Relaxed structures from a DFT study of these cases:
- a layer of atomic O on the Ru/Si-terminated CsCl-type RuSi(110) surface; 5.5 O atoms/nm²
- subsurface interstitial O under the Ru/Si-terminated CsCl-type RuSi(110) surface
- inward diffusion of O at the Ru/Si-terminated CsCl-type RuSi(110) surface
- outward diffusion of O at the Ru/Si-terminated CsCl-type RuSi(110) surface
- the transition state for diffusion of O into the Ru/Si-terminated CsCl-type RuSi(110) surface

They can include metastable forms, forms that only their symmetry keeps from distorting, and reference structures, such as a clean host or a free molecule. Many lattices were held, and may come from another functional. Learned potentials proposed many of the starting structures, and made any amorphous part.

A slab (4 O, 36 Ru and 36 Si atoms), relaxed in rev-vdW-DF2 with the first 24 atoms held:
76
Lattice="8.7915 0 0 -2.9305 8.2887 0 0 0 23.9" pbc="T T F"
Ru 4.396 0 5.5
Si 1.954 0.691 5.5
Ru -0.488 1.381 5.5
Si 5.861 2.072 5.5
Ru 3.419 2.763 5.5
Si 0.977 3.454 5.5
Ru -1.465 4.144 5.5
Si 4.884 4.835 5.5
Ru 2.442 5.526 5.5
Si 0 6.216 5.5
Ru -2.442 6.907 5.5
Si 3.907 7.598 5.5
Si 0 0 7.572
Ru 6.349 0.691 7.572
Si 3.907 1.381 7.572
Ru 1.465 2.072 7.572
Si -0.977 2.763 7.572
Ru 5.373 3.454 7.572
Si 2.93 4.144 7.572
Ru 0.488 4.835 7.572
Si -1.954 5.526 7.572
Ru 4.396 6.216 7.572
Si 1.954 6.907 7.572
Ru -0.489 7.598 7.572
Ru 4.414 0.025 9.632
Si 1.954 0.669 9.622
Ru 8.267 1.35 9.572
Si 0.985 3.468 9.621
Ru 7.312 4.128 9.644
Ru 2.47 5.554 9.622
Ru 6.354 6.885 9.633
Si 5.86 2.079 9.661
Ru 3.406 2.784 9.671
Si 4.887 4.819 9.664
Si 0.023 6.231 9.654
Si 3.909 7.605 9.652
Ru 1.34 1.982 11.534
Ru 0.523 4.882 11.624
Ru 6.387 0.706 11.734
Si 3.953 1.37 11.713
Si -0.967 2.759 11.723
Si -1.913 5.532 11.732
Ru 4.422 6.234 11.74
Ru -0.449 7.615 11.678
Si -2.905 8.268 11.704
Ru 5.323 3.444 11.791
Si 2.962 4.286 11.758
Si 1.964 6.941 11.819
O 2.269 3.155 12.989
Ru 4.368 0.152 13.746
Ru -0.412 1.359 13.742
Ru -1.358 4.144 13.665
Ru -2.342 6.925 13.713
Si 0.11 6.237 13.845
Si 2.015 0.611 13.891
Si 5.071 4.871 13.895
Ru 2.5 5.745 13.911
Si 4.028 7.588 13.852
Si 6.026 2.065 13.966
Si 0.907 3.417 14.07
Ru 3.822 2.929 14.327
Ru 6.401 0.494 15.828
Ru 1.57 1.987 15.84
Ru 0.419 4.81 15.836
Ru 4.733 6.179 15.813
Ru -0.443 7.511 15.846
Si -1.826 5.503 15.873
Ru 5.916 3.395 15.99
Si -2.797 8.235 15.987
Si 4.114 1.313 16.223
Si -0.736 2.45 16.183
Si 2.381 6.594 16.411
Si 3.135 3.723 16.544
O 3.24 5.268 17.243
O 0.925 6.549 17.192
O 4.239 2.707 17.406

A slab (4 O, 36 Ru and 36 Si atoms), relaxed in rev-vdW-DF2 with the first 24 atoms held:
76
Lattice="8.7915 0 0 -2.9305 8.2887 0 0 0 23.9" pbc="T T F"
Ru 4.396 0 5.5
Si 1.954 0.691 5.5
Ru -0.488 1.381 5.5
Si 5.861 2.072 5.5
Ru 3.419 2.763 5.5
Si 0.977 3.454 5.5
Ru -1.465 4.144 5.5
Si 4.884 4.835 5.5
Ru 2.442 5.526 5.5
Si 0 6.216 5.5
Ru -2.442 6.907 5.5
Si 3.907 7.598 5.5
Si 0 0 7.572
Ru 6.349 0.691 7.572
Si 3.907 1.381 7.572
Ru 1.465 2.072 7.572
Si -0.977 2.763 7.572
Ru 5.373 3.454 7.572
Si 2.93 4.144 7.572
Ru 0.488 4.835 7.572
Si -1.954 5.526 7.572
Ru 4.396 6.216 7.572
Si 1.954 6.907 7.572
Ru -0.489 7.598 7.572
Ru 4.416 0.011 9.624
Ru -0.479 1.384 9.642
Ru 3.426 2.761 9.648
Si 0.973 3.441 9.63
Ru 7.26 4.126 9.588
Si 4.881 4.85 9.65
Ru 2.438 5.523 9.614
Si -0.005 6.237 9.626
Ru -2.412 6.928 9.609
Si 1.967 0.697 9.677
Si 5.863 2.073 9.667
Si 3.913 7.587 9.652
Ru 0.334 4.79 11.544
Ru 6.365 0.687 11.73
Ru 1.459 2.111 11.732
Si 7.808 2.768 11.739
Si 3.017 4.081 11.711
Ru 4.506 6.254 11.676
Si 1.98 6.989 11.714
Ru -0.438 7.6 11.693
Si 0.024 0.029 11.762
Si 3.919 1.36 11.827
Ru 5.381 3.464 11.754
Si -1.945 5.537 11.752
O 2.105 5.384 12.535
Ru -2.4 6.974 13.721
Ru 8.282 1.401 13.778
Si 5.877 2.061 13.843
Ru 3.422 2.738 13.796
Ru -1.378 4.177 13.759
Ru 1.496 8.216 13.793
Si 2.002 0.723 13.888
Si 0.99 3.425 13.929
Si 5.002 4.91 13.929
Si -0.026 6.287 13.931
Si 3.986 7.616 13.985
Ru 2.75 5.573 14.493
Ru 1.378 2.112 15.832
Ru 5.486 3.459 15.753
Ru 6.302 0.696 15.875
Ru 0.441 4.89 15.909
Ru -0.559 7.614 15.851
Si 0.042 0.173 16.024
Si -0.982 2.802 16.027
Si -1.853 5.365 16.002
Ru 4.849 6.367 16.015
Si 3.875 1.446 16.074
Si 2.886 4.292 16.556
Si 2.445 6.878 16.662
O 0.847 6.646 17.128
O 3.758 2.941 17.17
O 3.247 5.615 17.605

A slab (4 O, 36 Ru and 36 Si atoms), relaxed in rev-vdW-DF2 with the first 24 atoms held:
76
Lattice="8.7915 0 0 -2.9305 8.2887 0 0 0 23.9" pbc="T T F"
Ru 4.396 0 5.5
Si 1.954 0.691 5.5
Ru -0.488 1.381 5.5
Si 5.861 2.072 5.5
Ru 3.419 2.763 5.5
Si 0.977 3.454 5.5
Ru -1.465 4.144 5.5
Si 4.884 4.835 5.5
Ru 2.442 5.526 5.5
Si 0 6.216 5.5
Ru -2.442 6.907 5.5
Si 3.907 7.598 5.5
Si 0 0 7.572
Ru 6.349 0.691 7.572
Si 3.907 1.381 7.572
Ru 1.465 2.072 7.572
Si -0.977 2.763 7.572
Ru 5.373 3.454 7.572
Si 2.93 4.144 7.572
Ru 0.488 4.835 7.572
Si -1.954 5.526 7.572
Ru 4.396 6.216 7.572
Si 1.954 6.907 7.572
Ru -0.489 7.598 7.572
Ru 4.416 0.012 9.622
Ru -0.472 1.38 9.64
Ru 3.42 2.76 9.64
Si 0.979 3.44 9.605
Ru 7.284 4.135 9.565
Ru 2.479 5.538 9.643
Si -0.005 6.237 9.605
Si 1.969 0.698 9.676
Si 5.868 2.08 9.663
Si 4.887 4.841 9.668
Ru 6.326 6.907 9.668
Si 3.911 7.59 9.671
Ru 0.388 4.805 11.471
Ru 6.383 0.703 11.72
Ru 1.457 2.112 11.736
Si -0.966 2.766 11.733
Ru 5.401 3.459 11.716
Si 3.001 4.105 11.702
Si 1.973 6.982 11.689
Ru -0.447 7.599 11.679
Si 0.028 0.024 11.767
Si 3.924 1.371 11.812
Si -1.952 5.546 11.756
Ru 4.337 6.192 11.829
O 1.176 5.079 13.349
Ru -1.438 4.148 13.739
Ru -2.362 6.977 13.711
Ru -0.487 1.409 13.778
Si 5.901 2.072 13.84
Ru 3.445 2.776 13.773
Ru 1.518 8.224 13.757
Si 2.035 0.729 13.876
Si 1.002 3.406 13.938
Si 5.04 4.926 13.968
Si 0.006 6.29 13.991
Si 4.038 7.632 13.978
Ru 2.828 5.625 14.437
Ru 1.398 2.128 15.82
Ru 5.483 3.442 15.772
Ru 6.323 0.688 15.859
Ru -0.539 7.615 15.852
Si 0.068 0.176 16.017
Ru 0.461 4.87 16.027
Ru 4.89 6.374 16.034
Si 3.886 1.434 16.061
Si -0.975 2.797 16.081
Si -1.83 5.319 16.124
Si 2.879 4.263 16.514
Si 2.44 6.906 16.649
O 3.769 2.935 17.162
O 0.865 6.678 17.179
O 3.298 5.622 17.512

A slab (4 O, 36 Ru and 36 Si atoms), relaxed in rev-vdW-DF2 with the first 24 atoms held:
76
Lattice="8.7915 0 0 -2.9305 8.2887 0 0 0 23.9" pbc="T T F"
Ru 4.396 0 5.5
Si 1.954 0.691 5.5
Ru -0.488 1.381 5.5
Si 5.861 2.072 5.5
Ru 3.419 2.763 5.5
Si 0.977 3.454 5.5
Ru -1.465 4.144 5.5
Si 4.884 4.835 5.5
Ru 2.442 5.526 5.5
Si 0 6.216 5.5
Ru -2.442 6.907 5.5
Si 3.907 7.598 5.5
Si 0 0 7.572
Ru 6.349 0.691 7.572
Si 3.907 1.381 7.572
Ru 1.465 2.072 7.572
Si -0.977 2.763 7.572
Ru 5.373 3.454 7.572
Si 2.93 4.144 7.572
Ru 0.488 4.835 7.572
Si -1.954 5.526 7.572
Ru 4.396 6.216 7.572
Si 1.954 6.907 7.572
Ru -0.489 7.598 7.572
Ru 4.419 0.025 9.613
Ru -0.477 1.365 9.631
Ru 3.428 2.776 9.646
Si 0.971 3.43 9.612
Ru 7.288 4.116 9.57
Si 0.004 6.236 9.623
Ru 6.335 6.897 9.647
Si 1.969 0.706 9.655
Si 5.867 2.08 9.656
Si 4.888 4.85 9.662
Ru 2.449 5.546 9.668
Si 3.912 7.59 9.662
Ru 0.386 4.753 11.512
Ru -0.453 7.632 11.638
Si 0.015 0.031 11.744
Ru 6.378 0.707 11.722
Ru 1.466 2.081 11.712
Si -0.965 2.768 11.716
Ru 5.418 3.478 11.733
Si 2.981 4.134 11.692
Si -1.933 5.562 11.748
Si 1.985 7.035 11.722
Si 3.904 1.438 11.8
Ru 4.369 6.21 11.807
O 1.399 5.863 12.968
Ru -1.352 4.201 13.726
Ru -2.358 7.011 13.69
Ru 4.414 0.178 13.798
Ru -0.482 1.433 13.767
Si 5.926 2.102 13.822
Ru 3.39 2.911 13.75
Si 2.028 0.781 13.857
Si 1.014 3.441 13.896
Si 5.066 4.926 13.944
Si -0.03 6.323 13.926
Si 4.05 7.667 13.951
Ru 2.853 5.661 14.422
Ru 5.531 3.44 15.738
Ru 1.423 2.114 15.808
Ru 0.534 4.904 15.85
Ru -0.491 7.618 15.82
Ru 6.373 0.675 15.866
Si 0.112 0.152 15.993
Si 3.94 1.404 16.048
Si -0.93 2.79 16.024
Ru 4.937 6.342 16.011
Si -1.769 5.31 16.102
Si 2.954 4.271 16.436
Si 2.496 6.888 16.668
O 3.775 2.907 17.115
O 0.903 6.649 17.133
O 3.318 5.582 17.516
